Relaxed crystal structures

Sn2P2O7 (P-1), relaxed in r2SCAN:
{"group": "P-1", "cell": {"a": 5.32, "b": 11.554, "c": 11.699, "alpha": 99.82, "beta": 98.19, "gamma": 97.97}, "sites": [["Sn", "2i", 0.1549, 0.341, 0.4662], ["Sn", "2i", 0.2294, 0.8631, 0.9698], ["Sn", "2i", 0.2854, 0.0053, 0.6444], ["Sn", "2i", 0.3113, 0.5584, 0.1297], ["P", "2i", 0.1824, 0.2161, 0.8473], ["P", "2i", 0.1961, 0.7642, 0.3496], ["P", "2i", 0.2974, 0.62, 0.7626], ["P", "2i", 0.303, 0.1727, 0.2395], ["O", "2i", 0.0345, 0.7678, 0.0833], ["O", "2i", 0.0937, 0.2531, 0.7226], ["O", "2i", 0.1344, 0.5979, 0.6403], ["O", "2i", 0.1349, 0.1791, 0.3353], ["O", "2i", 0.1514, 0.1249, 0.1167], ["O", "2i", 0.1534, 0.7593, 0.4752], ["O", "2i", 0.1817, 0.6939, 0.8545], ["O", "2i", 0.2295, 0.0882, 0.8171], ["O", "2i", 0.3335, 0.8847, 0.3389], ["O", "2i", 0.3196, 0.6602, 0.2996], ["O", "2i", 0.3533, 0.5035, 0.7947], ["O", "2i", 0.429, 0.3009, 0.9056], ["O", "2i", 0.4217, 0.3105, 0.2458], ["O", "2i", 0.4695, 0.8913, 0.7382]]}

SbO2 (Pnna), relaxed in r2SCAN:
{"group": "Pnna", "cell": {"a": 5.505, "b": 11.863, "c": 4.841}, "sites": [["Sb", "4c", 0.25, 0, 0.2117], ["Sb", "4d", 0.6163, 0.25, 0.25], ["O", "8e", 0.0803, 0.0952, 0.9197], ["O", "8e", 0.1389, 0.6906, 1.0029]]}
